Relaxed structures: Fm-3m Pb(100) on R-3m MgCN2(01-12)

4 cells of Pb(100) on 3 of MgCN2(01-12), with [001] along [01-1-1]; the film is strained by +2.1% and −2.0% in the plane and +0.1% along its normal. The learned potential PET-MAD placed the film on the substrate, for up to three pairs of terminations. DFT then relaxed up to 6 Å on each side of the interface, with the rest of the substrate held and the rest of the film rigid, and the same atoms of each slab alone.

The interface (C21Mg21N42Pb20), relaxed in r2SCAN+rVV10:
104
Lattice="0 5.0642 0 -9.7286 0 0 0 0 43.2" pbc="T T F"
N -8.109 2.479 7.008
N -4.866 2.479 7.008
N -1.623 2.479 7.008
C -8.107 1.314 7.334
C -4.864 1.314 7.334
C -1.621 1.314 7.334
Mg -6.487 3.781 7.447
Mg -3.244 3.781 7.447
Mg -0.001 3.781 7.447
N -8.108 0.133 7.701
N -4.865 0.133 7.701
N -1.622 0.133 7.701
N -6.487 3.556 9.58
N -3.244 3.556 9.58
N -0.001 3.556 9.58
Mg -8.108 4.945 9.942
Mg -4.866 4.945 9.942
Mg -1.623 4.945 9.942
C -6.487 2.411 9.993
C -3.244 2.411 9.993
C -0.001 2.411 9.993
N -6.486 1.263 10.405
N -3.244 1.263 10.405
N -0.001 1.263 10.405
N -8.107 4.582 12.125
N -4.864 4.582 12.125
N -1.621 4.582 12.125
Mg -6.486 0.911 12.578
Mg -3.243 0.911 12.578
Mg 0 0.911 12.578
C -8.107 3.443 12.578
C -4.864 3.443 12.578
C -1.621 3.443 12.578
N -8.107 2.304 13.031
N -4.864 2.304 13.031
N -1.621 2.304 13.031
N -6.486 0.556 14.734
N -3.243 0.556 14.734
N 0 0.556 14.734
Mg -8.107 1.949 15.187
Mg -4.864 1.949 15.187
Mg -1.621 1.949 15.187
C -6.486 4.481 15.187
C -3.243 4.481 15.187
C 0 4.481 15.187
N -6.486 3.343 15.64
N -3.243 3.343 15.64
N 0 3.343 15.64
N -8.107 1.594 17.343
N -4.864 1.594 17.343
N -1.621 1.594 17.343
C -8.107 0.456 17.797
C -4.864 0.456 17.797
C -1.621 0.456 17.797
Mg -6.486 2.988 17.797
Mg -3.243 2.988 17.797
Mg 0 2.988 17.797
N -8.107 4.381 18.25
N -4.864 4.381 18.25
N -1.621 4.381 18.25
N -9.727 2.654 19.982
N -6.487 2.655 19.979
N -3.242 2.655 19.977
C -9.727 1.505 20.4
C -6.487 1.505 20.393
C -3.241 1.505 20.39
Mg -8.108 4.039 20.424
Mg -4.864 4.034 20.422
Mg -1.619 4.036 20.425
N -6.485 0.356 20.804
N -3.241 0.355 20.799
N 0.001 0.357 20.814
N -8.104 3.783 22.675
N -4.861 3.777 22.661
N -1.624 3.779 22.669
Mg -6.474 0.117 22.94
Mg -3.246 0.117 22.93
Mg -0.004 0.117 22.961
C -8.104 2.602 23.026
C -4.861 2.595 23.022
C -1.624 2.598 23.028
N -8.102 1.434 23.365
N -4.86 1.431 23.362
N -1.626 1.433 23.368
Pb -7.618 1.546 26.332
Pb -2.756 1.569 26.375
Pb -5.211 4.104 26.381
Pb -0.295 4.08 26.407
Pb -5.183 1.603 28.7
Pb -0.322 1.597 28.686
Pb -7.616 4.145 28.736
Pb -2.752 4.143 28.709
Pb -7.615 1.564 31.333
Pb -2.75 1.564 31.333
Pb -5.183 4.096 31.333
Pb -0.318 4.096 31.333
Pb -5.182 1.565 33.896
Pb -0.318 1.565 33.896
Pb -7.614 4.097 33.896
Pb -2.75 4.097 33.896
Pb -7.612 1.562 36.267
Pb -2.748 1.562 36.267
Pb -5.18 4.094 36.267
Pb -0.316 4.094 36.267

The strained slab of Fm-3m Pb(100) alone (Pb20), relaxed in r2SCAN+rVV10:
20
Lattice="0 5.0642 0 -9.7286 0 0 0 0 23.04" pbc="T T F"
Pb -7.607 1.565 6.563
Pb -2.744 1.566 6.563
Pb -5.175 4.096 6.563
Pb -0.311 4.096 6.563
Pb -5.179 1.625 8.885
Pb -0.315 1.625 8.884
Pb -7.611 4.157 8.884
Pb -2.746 4.158 8.885
Pb -7.608 1.567 11.515
Pb -2.743 1.567 11.515
Pb -5.176 4.099 11.515
Pb -0.311 4.099 11.515
Pb -5.175 1.569 14.078
Pb -0.311 1.569 14.078
Pb -7.607 4.101 14.078
Pb -2.743 4.101 14.078
Pb -7.605 1.565 16.449
Pb -2.741 1.565 16.449
Pb -5.173 4.097 16.449
Pb -0.309 4.097 16.449
